Relaxed point defects in MgZr2N3 (Pnma)

Each is one defect in a periodic cell, named by the atoms that it adds and removes. Nearby atoms may have rearranged, and its site needn't be the most stable one. Unless it was free, the lattice is the bulk crystal's, which may come from another functional.

One interstitial H atom (HMg8N24Zr16), relaxed in r2SCAN with the lattice free:
49
Lattice="0.0132 9.0391 -0.0207 -6.4007 13.5495 -0.0338 0.0106 4.4977 9.6078" pbc="T T T"
N -2.391 7.91 0.745
N -2.383 12.428 0.741
Mg -5.633 14.682 0.716
Mg -5.633 19.205 0.706
Zr -2.382 5.645 0.772
Zr -2.374 10.172 0.758
N -5.59 12.424 0.773
N -5.587 16.944 0.771
Zr -0.742 3.387 2.314
Zr -0.791 7.929 2.345
Zr -4.051 12.414 2.326
N -0.796 5.649 2.379
N -3.991 10.172 2.37
N -0.784 10.186 2.371
N -3.967 14.679 2.364
Zr -3.975 16.959 2.372
N -2.368 12.364 3.927
Mg -2.386 14.852 3.918
Zr -5.583 19.192 3.945
N -2.387 7.931 3.954
Mg -2.443 10.147 4.015
Zr -5.564 14.667 3.956
N -5.579 16.93 3.972
N -5.572 21.449 3.962
H -2.707 13.073 4.586
Mg -3.956 16.942 5.528
N -0.82 5.628 5.554
Zr -0.829 7.903 5.584
N -0.799 10.152 5.562
Zr -0.732 12.391 5.631
N -3.993 14.624 5.559
N -4.024 19.189 5.585
Mg -4.125 12.33 5.662
Zr -2.41 14.648 7.118
N -2.409 16.922 7.149
Zr -2.412 10.152 7.153
N -2.414 12.397 7.151
N -5.601 16.913 7.165
Zr -5.625 19.175 7.199
N -5.621 21.435 7.172
Zr -5.607 23.691 7.185
N -0.811 14.662 8.744
Zr -4.005 16.918 8.741
Mg -0.775 7.884 8.799
N -0.81 10.149 8.755
Mg -0.762 12.406 8.817
N -4.003 14.658 8.783
N -4.001 19.182 8.778
Zr -4.004 21.442 8.768
